Relaxed structures: Pm-3m BaZrO3(100) on R3m InSe(0001)

5 cells of BaZrO3(100) on 6 of InSe(0001), with [010] along [1-210]; the film is strained by −0.4% and −4.1% in the plane and +1.4% along its normal. The learned potential PET-MAD placed the film on the substrate, for up to three pairs of terminations. DFT then relaxed up to 6 Å on each side of the interface, with the rest of the substrate held and the rest of the film rigid, and the same atoms of each slab alone.

The interface (25 Ba, 36 In, 75 O, 36 Se and 25 Zr atoms), relaxed in r2SCAN+rVV10:
197
Lattice="4.022 0 0 0 20.8989 0 0 0 60.48" pbc="T T F"
Se 0.005 0.006 7.905
Se 2.016 3.489 7.905
Se 0.005 6.972 7.905
Se 2.016 10.455 7.905
Se 0.005 13.938 7.905
Se 2.016 17.422 7.905
In 0.005 2.328 9.178
In 2.016 5.812 9.178
In 0.005 9.295 9.178
In 2.016 12.778 9.178
In 0.005 16.261 9.178
In 2.016 19.744 9.178
In 0 2.322 11.973
In 2.011 5.805 11.973
In 0 9.288 11.973
In 2.011 12.772 11.973
In 0 16.255 11.973
In 2.011 19.738 11.973
Se 0 0 13.244
Se 2.011 3.483 13.244
Se 0 6.966 13.244
Se 2.011 10.45 13.244
Se 0 13.933 13.244
Se 2.011 17.416 13.244
Se 0 2.322 16.348
Se 2.011 5.805 16.348
Se 0 9.288 16.348
Se 2.011 12.772 16.348
Se 0 16.255 16.348
Se 2.011 19.738 16.348
In 2.011 1.161 17.618
In 0 4.644 17.618
In 2.011 8.127 17.618
In 0 11.611 17.618
In 2.011 15.094 17.618
In 0 18.577 17.618
In 2.011 1.161 20.405
In 0 4.644 20.405
In 2.011 8.127 20.405
In 0 11.611 20.405
In 2.011 15.094 20.405
In 0 18.577 20.405
Se 0 2.322 21.676
Se 2.011 5.805 21.676
Se 0 9.288 21.676
Se 2.011 12.772 21.676
Se 0 16.255 21.676
Se 2.011 19.738 21.676
Se 2.011 1.161 24.78
Se 0 4.644 24.78
Se 2.011 8.127 24.78
Se 0 11.611 24.78
Se 2.011 15.094 24.78
Se 0 18.577 24.78
In 4.021 0.01 26.045
In 4.021 6.96 26.043
In 2.011 10.44 26.04
In 0 13.934 26.038
In 2.012 17.419 26.044
In 2.012 3.489 26.056
In 0.002 0.067 28.835
In 2.012 3.486 28.847
In 0.003 6.953 28.827
In 2.008 10.382 28.823
In 0.007 13.94 28.828
In 2.011 17.401 28.831
Se 4.02 11.593 30.043
Se 0 18.595 30.046
Se 0.003 4.638 30.129
Se 2.018 15.092 30.132
Se 2.011 1.179 30.168
Se 2.012 8.094 30.152
O 2.131 0.481 33.327
O 2.122 4.683 33.311
O 2.13 8.886 33.328
O 2.124 13.048 33.327
O 2.124 17.216 33.325
Ba 0.107 2.602 33.407
Ba 0.108 6.766 33.404
Ba 0.113 10.955 33.449
Ba 0.108 15.137 33.404
Ba 0.113 19.31 33.447
Zr 2.125 0.505 35.396
O 2.124 2.594 35.387
O 0.112 4.676 35.429
Zr 2.122 4.684 35.384
O 2.124 6.77 35.388
Zr 2.125 8.862 35.395
O 2.124 10.951 35.423
Zr 2.123 13.048 35.392
O 2.123 15.132 35.41
O 0.112 17.225 35.447
Zr 2.123 17.219 35.392
O 2.125 19.312 35.421
O 0.114 0.514 35.451
O 0.114 8.842 35.451
O 0.113 13.033 35.452
O 2.125 0.511 37.561
Ba 0.113 2.594 37.57
O 2.123 4.684 37.555
Ba 0.113 6.776 37.57
O 2.125 8.856 37.562
Ba 0.113 10.957 37.573
O 2.124 13.047 37.563
Ba 0.113 15.132 37.574
O 2.124 17.221 37.562
Ba 0.113 19.31 37.573
O 0.113 0.504 39.675
Zr 2.124 0.504 39.675
O 2.124 2.594 39.675
O 0.113 4.684 39.675
Zr 2.124 4.684 39.675
O 2.124 6.774 39.675
O 0.113 8.864 39.675
Zr 2.124 8.864 39.675
O 2.124 10.954 39.675
O 0.113 13.043 39.675
Zr 2.124 13.043 39.675
O 2.124 15.133 39.675
O 0.113 17.223 39.675
Zr 2.124 17.223 39.675
O 2.124 19.313 39.675
O 2.124 0.504 41.802
Ba 0.113 2.594 41.802
O 2.124 4.684 41.802
Ba 0.113 6.774 41.802
O 2.124 8.864 41.802
Ba 0.113 10.954 41.802
O 2.124 13.043 41.802
Ba 0.113 15.133 41.802
O 2.124 17.223 41.802
Ba 0.113 19.313 41.802
O 0.113 0.504 43.928
Zr 2.124 0.504 43.928
O 2.124 2.594 43.928
O 0.113 4.684 43.928
Zr 2.124 4.684 43.928
O 2.124 6.774 43.928
O 0.113 8.864 43.928
Zr 2.124 8.864 43.928
O 2.124 10.954 43.928
O 0.113 13.043 43.928
Zr 2.124 13.043 43.928
O 2.124 15.133 43.928
O 0.113 17.223 43.928
Zr 2.124 17.223 43.928
O 2.124 19.313 43.928
O 2.124 0.504 46.054
Ba 0.113 2.594 46.054
O 2.124 4.684 46.054
Ba 0.113 6.774 46.054
O 2.124 8.864 46.054
Ba 0.113 10.954 46.054
O 2.124 13.043 46.054
Ba 0.113 15.133 46.054
O 2.124 17.223 46.054
Ba 0.113 19.313 46.054
O 2.126 2.593 48.135
O 2.126 6.773 48.135
O 2.126 10.953 48.135
O 2.126 15.133 48.135
O 2.126 19.312 48.135
O 0.113 0.501 48.202
Zr 2.123 0.503 48.157
O 0.113 4.681 48.202
Zr 2.123 4.683 48.157
O 0.113 8.861 48.202
Zr 2.123 8.863 48.157
O 0.113 13.041 48.202
Zr 2.123 13.043 48.157
O 0.113 17.221 48.202
Zr 2.123 17.223 48.157
O 2.125 0.502 50.299
Ba 0.114 2.592 50.345
O 2.125 4.681 50.299
Ba 0.114 6.772 50.345
O 2.125 8.861 50.299
Ba 0.114 10.952 50.345
O 2.125 13.041 50.299
Ba 0.114 15.132 50.345
O 2.125 17.221 50.299
Ba 0.114 19.312 50.345
O 2.126 2.591 52.208
O 2.126 6.771 52.208
O 2.126 10.95 52.208
O 2.126 15.13 52.208
O 2.126 19.31 52.208
Zr 2.124 0.501 52.318
Zr 2.124 4.681 52.318
Zr 2.124 8.861 52.318
Zr 2.124 13.04 52.318
Zr 2.124 17.22 52.318
O 0.114 0.499 52.568
O 0.114 4.679 52.568
O 0.114 8.858 52.568
O 0.114 13.038 52.568
O 0.114 17.218 52.568

The strained slab of Pm-3m BaZrO3(100) alone (25 Ba, 75 O and 25 Zr atoms), relaxed in r2SCAN+rVV10:
125
Lattice="4.022 0 0 0 20.8989 0 0 0 33.6" pbc="T T F"
O 2.124 0.499 7.175
O 2.123 4.676 7.176
O 2.123 8.853 7.175
O 2.123 13.035 7.175
O 2.123 17.217 7.176
Ba 0.11 2.604 7.285
Ba 0.113 6.788 7.285
Ba 0.113 10.965 7.286
Ba 0.113 15.146 7.286
Ba 0.112 19.325 7.286
Zr 2.123 0.508 9.246
Zr 2.123 4.687 9.245
Zr 2.123 8.867 9.246
Zr 2.123 13.047 9.245
Zr 2.123 17.227 9.246
O 0.112 0.469 9.293
O 2.123 2.587 9.256
O 0.112 4.65 9.296
O 2.123 6.767 9.256
O 0.112 8.832 9.293
O 2.123 10.946 9.253
O 0.112 13.01 9.295
O 2.124 15.126 9.253
O 0.112 17.189 9.294
O 2.123 19.306 9.254
O 2.123 0.505 11.412
Ba 0.112 2.6 11.433
O 2.123 4.685 11.413
Ba 0.112 6.776 11.433
O 2.123 8.865 11.412
Ba 0.112 10.958 11.433
O 2.124 13.044 11.412
Ba 0.111 15.137 11.433
O 2.124 17.224 11.412
Ba 0.112 19.318 11.433
O 0.112 0.507 13.531
Zr 2.123 0.507 13.531
O 2.123 2.597 13.531
O 0.112 4.686 13.531
Zr 2.123 4.686 13.531
O 2.123 6.776 13.531
O 0.112 8.866 13.531
Zr 2.123 8.866 13.531
O 2.123 10.956 13.531
O 0.112 13.046 13.531
Zr 2.123 13.046 13.531
O 2.123 15.136 13.531
O 0.112 17.226 13.531
Zr 2.123 17.226 13.531
O 2.123 19.316 13.531
O 2.123 0.507 15.657
Ba 0.112 2.597 15.657
O 2.123 4.686 15.657
Ba 0.112 6.776 15.657
O 2.123 8.866 15.657
Ba 0.112 10.956 15.657
O 2.123 13.046 15.657
Ba 0.112 15.136 15.657
O 2.123 17.226 15.657
Ba 0.112 19.316 15.657
O 0.112 0.507 17.783
Zr 2.123 0.507 17.783
O 2.123 2.597 17.783
O 0.112 4.686 17.783
Zr 2.123 4.686 17.783
O 2.123 6.776 17.783
O 0.112 8.866 17.783
Zr 2.123 8.866 17.783
O 2.123 10.956 17.783
O 0.112 13.046 17.783
Zr 2.123 13.046 17.783
O 2.123 15.136 17.783
O 0.112 17.226 17.783
Zr 2.123 17.226 17.783
O 2.123 19.316 17.783
O 2.123 0.507 19.909
Ba 0.112 2.597 19.909
O 2.123 4.686 19.909
Ba 0.112 6.776 19.909
O 2.123 8.866 19.909
Ba 0.112 10.956 19.909
O 2.123 13.046 19.909
Ba 0.112 15.136 19.909
O 2.123 17.226 19.909
Ba 0.112 19.316 19.909
Zr 2.122 0.506 22.013
O 2.125 2.596 21.991
Zr 2.122 4.686 22.013
O 2.125 6.776 21.991
Zr 2.122 8.866 22.013
O 2.125 10.956 21.991
Zr 2.122 13.045 22.013
O 2.125 15.135 21.991
Zr 2.122 17.225 22.013
O 2.125 19.315 21.991
O 0.112 0.504 22.057
O 0.112 4.684 22.057
O 0.112 8.864 22.057
O 0.112 13.043 22.057
O 0.112 17.223 22.057
O 2.124 0.504 24.154
Ba 0.113 2.595 24.2
O 2.124 4.684 24.154
Ba 0.113 6.775 24.2
O 2.124 8.864 24.154
Ba 0.113 10.955 24.2
O 2.124 13.044 24.154
Ba 0.113 15.134 24.2
O 2.124 17.223 24.154
Ba 0.113 19.314 24.2
O 2.126 2.594 26.063
O 2.126 6.773 26.063
O 2.126 10.953 26.063
O 2.126 15.133 26.063
O 2.126 19.313 26.063
Zr 2.123 0.504 26.173
Zr 2.123 4.683 26.173
Zr 2.123 8.863 26.173
Zr 2.123 13.043 26.173
Zr 2.123 17.223 26.173
O 0.114 0.501 26.423
O 0.114 4.681 26.423
O 0.114 8.861 26.423
O 0.114 13.041 26.423
O 0.114 17.221 26.423

The strained slab of Pm-3m BaZrO3(100) alone (25 Ba, 75 O and 25 Zr atoms), relaxed in r2SCAN+rVV10:
125
Lattice="4.022 0 0 0 20.8989 0 0 0 33.6" pbc="T T F"
O 0.865 3.389 7.178
O 0.865 7.569 7.178
O 0.865 11.749 7.178
O 0.865 15.928 7.178
O 0.865 20.108 7.178
Zr 2.874 3.396 7.427
Zr 2.874 7.575 7.427
Zr 2.874 11.755 7.427
Zr 2.874 15.935 7.427
Zr 2.874 20.115 7.427
O 2.877 1.303 7.536
O 2.877 5.483 7.536
O 2.877 9.663 7.536
O 2.877 13.843 7.536
O 2.877 18.022 7.536
Ba 0.864 1.307 9.4
O 2.876 3.394 9.446
Ba 0.864 5.487 9.4
O 2.876 7.574 9.446
Ba 0.864 9.666 9.4
O 2.876 11.753 9.446
Ba 0.864 13.846 9.4
O 2.876 15.933 9.446
Ba 0.864 18.026 9.4
O 2.876 20.113 9.446
O 0.864 3.39 11.543
O 0.864 7.57 11.543
O 0.864 11.75 11.543
O 0.864 15.93 11.543
O 0.864 20.109 11.543
O 2.876 1.305 11.61
Zr 2.874 3.397 11.588
O 2.876 5.485 11.61
Zr 2.874 7.577 11.588
O 2.876 9.665 11.61
Zr 2.874 11.756 11.588
O 2.876 13.845 11.61
Zr 2.874 15.936 11.588
O 2.876 18.024 11.61
Zr 2.874 20.116 11.588
Ba 0.864 1.307 13.691
O 2.875 3.397 13.691
Ba 0.864 5.487 13.691
O 2.875 7.577 13.691
Ba 0.864 9.667 13.691
O 2.875 11.757 13.691
Ba 0.864 13.847 13.691
O 2.875 15.936 13.691
Ba 0.864 18.026 13.691
O 2.875 20.116 13.691
O 2.875 1.307 15.817
O 0.864 3.397 15.817
Zr 2.875 3.397 15.817
O 2.875 5.487 15.817
O 0.864 7.577 15.817
Zr 2.875 7.577 15.817
O 2.875 9.667 15.817
O 0.864 11.757 15.817
Zr 2.875 11.757 15.817
O 2.875 13.847 15.817
O 0.864 15.936 15.817
Zr 2.875 15.936 15.817
O 2.875 18.026 15.817
O 0.864 20.116 15.817
Zr 2.875 20.116 15.817
Ba 0.864 1.307 17.944
O 2.875 3.397 17.944
Ba 0.864 5.487 17.944
O 2.875 7.577 17.944
Ba 0.864 9.667 17.944
O 2.875 11.757 17.944
Ba 0.864 13.847 17.944
O 2.875 15.936 17.944
Ba 0.864 18.026 17.944
O 2.875 20.116 17.944
O 2.875 1.307 20.07
O 0.864 3.397 20.07
Zr 2.875 3.397 20.07
O 2.875 5.487 20.07
O 0.864 7.577 20.07
Zr 2.875 7.577 20.07
O 2.875 9.667 20.07
O 0.864 11.757 20.07
Zr 2.875 11.757 20.07
O 2.875 13.847 20.07
O 0.864 15.936 20.07
Zr 2.875 15.936 20.07
O 2.875 18.026 20.07
O 0.864 20.116 20.07
Zr 2.875 20.116 20.07
Ba 0.863 1.306 22.164
O 2.875 3.396 22.183
Ba 0.863 5.486 22.164
O 2.875 7.576 22.183
Ba 0.863 9.666 22.164
O 2.875 11.755 22.183
Ba 0.863 13.846 22.164
O 2.875 15.935 22.183
Ba 0.863 18.025 22.164
O 2.875 20.115 22.183
O 0.863 3.376 24.309
O 0.863 7.556 24.309
O 0.863 11.735 24.309
O 0.863 15.915 24.309
O 0.863 20.095 24.309
O 2.874 1.301 24.35
Zr 2.873 3.396 24.354
O 2.874 5.481 24.35
Zr 2.873 7.575 24.354
O 2.874 9.661 24.35
Zr 2.873 11.755 24.354
O 2.874 13.841 24.35
Zr 2.873 15.935 24.354
O 2.874 18.02 24.35
Zr 2.873 20.115 24.354
Ba 0.866 1.307 26.312
Ba 0.866 5.487 26.312
Ba 0.866 9.667 26.312
Ba 0.866 13.847 26.312
Ba 0.866 18.027 26.312
O 2.869 3.392 26.422
O 2.869 7.572 26.422
O 2.869 11.751 26.422
O 2.869 15.931 26.422
O 2.869 20.111 26.422
